Relaxed surfaces of Cu2SiMgSe4 (I-4)

Miller indices refer to the conventional cell with roughly a = 5.6 Å, c = 11.0 Å. A slab's termination, or an adsorbate's site, needn't be the most stable one. Unless it was free, the lattice is the bulk crystal's, which may come from another functional.

A (101) slab (6 Cu, 3 Mg, 12 Se and 3 Si atoms), relaxed in r2SCAN+rVV10 with the first 10 atoms held:
24
Lattice="5.5716 0 0 -2.7858 6.2465 0 0 0 28.6253" pbc="T T F"
Se 1.272 5.553 11.492
Cu 2.786 3.762 12.147
Se 1.401 1.913 12.917
Cu 2.786 0.017 13.394
Se -1.272 4.317 13.971
Si 0 2.519 14.64
Se 4.171 0.779 15.194
Mg 2.786 5.021 15.887
Se 1.272 3.068 16.478
Cu 2.786 1.277 17.134
Se 0.954 4.313 7.64
Cu 2.715 5.608 8.192
Cu 2.466 2.985 8.796
Se 1.625 0.666 8.945
Si 0.038 5.029 9.625
Se -1.364 3.287 10.26
Mg 0.038 1.24 10.919
Se -1.384 5.664 17.881
Cu 0.081 3.83 18.472
Se 4.357 1.835 18.863
Si 0.015 0.012 19.675
Se 1.363 4.615 20.295
Mg 2.434 2.355 20.387
Se 1.106 0.593 21.51

A (110) slab (12 Cu, 6 Mg, 24 Se and 6 Si atoms), relaxed in r2SCAN+rVV10 with the first 24 atoms held:
48
Lattice="7.8795 0 0 0 11.1817 0 0 0 26.1392" pbc="T T F"
Se 0.091 4.28 11.02
Se 4.031 9.871 11.02
Cu 1.97 2.795 11.1
Mg 5.91 2.795 11.1
Mg 1.97 8.386 11.1
Cu 5.91 8.386 11.1
Se 3.849 4.28 11.18
Se 7.788 9.871 11.18
Se 1.89 1.311 12.979
Se 5.829 6.902 12.979
Si 0 0 13.07
Cu 3.94 0 13.07
Cu 0 5.591 13.07
Si 3.94 5.591 13.07
Se 5.99 1.311 13.161
Se 2.05 6.902 13.161
Mg 1.97 2.795 15.039
Cu 5.91 2.795 15.039
Se 4.031 4.28 14.959
Cu 1.97 8.386 15.039
Mg 5.91 8.386 15.039
Se 0.091 9.871 14.959
Se 7.788 4.28 15.12
Se 3.849 9.871 15.12
Se 4.07 10.055 7.181
Se 7.839 4.274 7.308
Cu 2.703 8.463 7.923
Mg 2.054 3.859 8.629
Se 5.8 1.491 8.923
Se 6.043 7.186 8.962
Si 4.049 0.006 9.089
Se 2.104 1.354 9.111
Si 7.631 5.591 9.063
Se 1.897 6.74 9.107
Cu 7.816 0.511 9.63
Cu 4.16 6.029 9.624
Cu 7.66 0.438 16.515
Cu 4.003 6.102 16.509
Se 2.042 1.149 17.032
Se 1.836 6.945 17.028
Si 4.188 0 17.076
Si 7.77 5.597 17.051
Se 5.776 1.596 17.177
Se 6.019 7.082 17.216
Mg 1.886 9.45 17.51
Cu 1.236 2.872 18.216
Se 3.98 9.864 18.832
Se 7.749 4.464 18.958

A (101) slab (12 Cu, 6 Mg, 24 Se and 6 Si atoms), relaxed in r2SCAN+rVV10 with the first 22 atoms held:
48
Lattice="6.8395 0 0 -2.3008 10.177 0 0 0 29.2805" pbc="T T F"
Se -0.017 1.665 11.492
Se 2.252 6.754 11.492
Cu 4.57 1.012 12.147
Cu 0 6.101 12.147
Se 3.446 3.03 12.917
Se -1.124 8.119 12.917
Cu 1.15 2.537 13.394
Cu 3.42 7.626 13.394
Se -0.109 4.492 13.971
Se 2.16 9.58 13.971
Si 4.57 4.062 14.64
Si 0 9.151 14.64
Se 1.282 0.962 15.194
Se 3.551 6.05 15.194
Mg 5.721 0.499 15.887
Mg 1.15 5.588 15.887
Se 4.553 2.677 16.478
Se -0.017 7.766 16.478
Cu 2.301 2.024 17.134
Cu 4.57 7.113 17.134
Se 1.177 4.042 17.904
Se 3.446 9.131 17.904
Se 5.661 2.446 7.769
Se 1.224 7.326 7.751
Cu 6.235 0.326 8.218
Se 2.109 3.473 8.838
Cu 3.73 1.76 8.938
Cu -0.669 6.789 8.922
Se 4.41 8.418 8.94
Si 0.014 3.062 9.611
Si 2.185 8.072 9.565
Se -1.068 4.998 10.325
Se 1.23 10.077 10.307
Mg 3.305 4.541 10.785
Mg -1.209 9.649 10.819
Cu 5.72 3.454 18.43
Cu 1.181 8.591 18.388
Se 2.182 0.366 18.919
Se 4.385 5.468 18.888
Si -0.001 0.105 19.602
Si 2.246 5.016 19.675
Mg 3.473 2.169 20.059
Se 1.061 6.96 20.165
Se 5.957 2.043 20.345
Mg -1.43 6.96 20.555
Cu 2.696 8.201 21.052
Se 2.388 3.857 21.547
Se 4.666 9.103 21.625

A (121) slab (10 Cu, 5 Mg, 20 Se and 5 Si atoms), relaxed in r2SCAN+rVV10 with the first 16 atoms held:
40
Lattice="6.8395 0 0 -0.0314 10.4338 0 0 0 27.0883" pbc="T T F"
Se 1.145 5.874 11.233
Cu 5.689 5.213 11.416
Se 6.791 9.826 11.761
Cu 4.539 8.939 12.024
Se 5.821 2.969 12.245
Mg 3.42 2.231 12.632
Se 4.429 6.654 12.858
Si 2.269 5.957 13.24
Se 3.415 10.344 13.665
Cu 1.119 9.683 13.848
Se 2.252 3.862 14.193
Cu 0 2.975 14.456
Se 1.25 7.439 14.677
Mg 5.689 6.701 15.064
Se 6.73 0.69 15.29
Si 4.539 10.427 15.672
Se 6.599 7.888 7.823
Cu 6.122 10.032 8.321
Si 4.582 7.18 8.626
Se 5.803 1.77 8.775
Se 4.669 5.035 9.201
Cu 3.919 0.586 9.525
Se 3.447 8.771 9.85
Mg 0.97 8.165 10.106
Cu 2.66 4.421 10.174
Se 2.228 2.096 10.342
Si 0.005 1.504 10.791
Se 5.847 4.376 16.061
Cu 3.463 3.812 16.211
Se 4.457 8.343 16.644
Se 3.426 1.485 17.017
Cu 2.087 7.572 16.984
Mg 1.029 0.541 17.618
Se 2.407 5.198 17.885
Si 0.271 4.468 18.108
Cu 6.182 7.757 18.148
Mg 4.48 3.541 18.585
Se 1.272 8.815 18.779
Se 0.002 2.431 19.078
Se 5.77 5.749 19.375

A (132) slab (14 Cu, 7 Mg, 28 Se and 7 Si atoms), relaxed in r2SCAN+rVV10 with the first 24 atoms held:
56
Lattice="6.8395 0 0 2.238 15.1006 0 0 0 27.7635" pbc="T T F"
Se 5.821 3.749 11.7
Se 4.429 7.485 11.712
Se 6.822 0.141 11.799
Se 3.415 11.256 11.915
Mg 3.42 3.084 12.201
Si 2.269 6.859 12.201
Cu 7.959 10.634 12.201
Cu 6.808 14.409 12.201
Se 8.09 8.552 13.381
Se 6.699 12.288 13.392
Se 2.252 4.944 13.479
Se 3.446 0.959 13.595
Cu 1.15 0.336 13.882
Cu 6.84 4.111 13.882
Mg 5.689 7.887 13.882
Si 4.539 11.662 13.882
Se 6.73 1.99 15.072
Se 3.52 13.355 15.061
Se 4.522 9.748 15.159
Se 5.716 5.762 15.275
Si 4.57 1.364 15.562
Cu 3.42 5.139 15.562
Cu 2.269 8.915 15.562
Mg 7.959 12.69 15.562
Se 2.034 12.757 8.198
Cu 8.404 14.959 8.323
Se 5.78 2.078 8.467
Si 6.822 12.148 9.04
Cu 3.978 0.907 9.368
Cu 1.814 4.708 9.94
Se 2.211 2.491 9.965
Se 6.969 10.145 10.021
Se 1.248 6.865 10.148
Se 5.712 13.888 10.1
Mg 3.225 13.331 10.422
Si 6.825 2.046 10.502
Cu 6.113 5.944 11.013
Cu 4.96 9.712 11.066
Se 3.549 3.015 16.716
Se 2.121 6.793 16.657
Se 6.723 14.541 16.836
Se 8.113 10.566 16.966
Cu 5.689 10.021 17.187
Si 6.835 6.086 17.284
Cu 4.346 13.945 17.289
Mg 1.109 2.372 17.37
Se 5.78 7.881 18.42
Cu 8.42 14.271 18.44
Se 4.661 11.721 18.583
Se 6.923 4.395 18.66
Mg 3.294 7.586 18.681
Se 1.254 0.35 18.831
Si 2.526 11.074 18.952
Mg 6.727 10.248 19.545
Se 8.027 12.515 20.021
Se 2.274 9.215 20.287
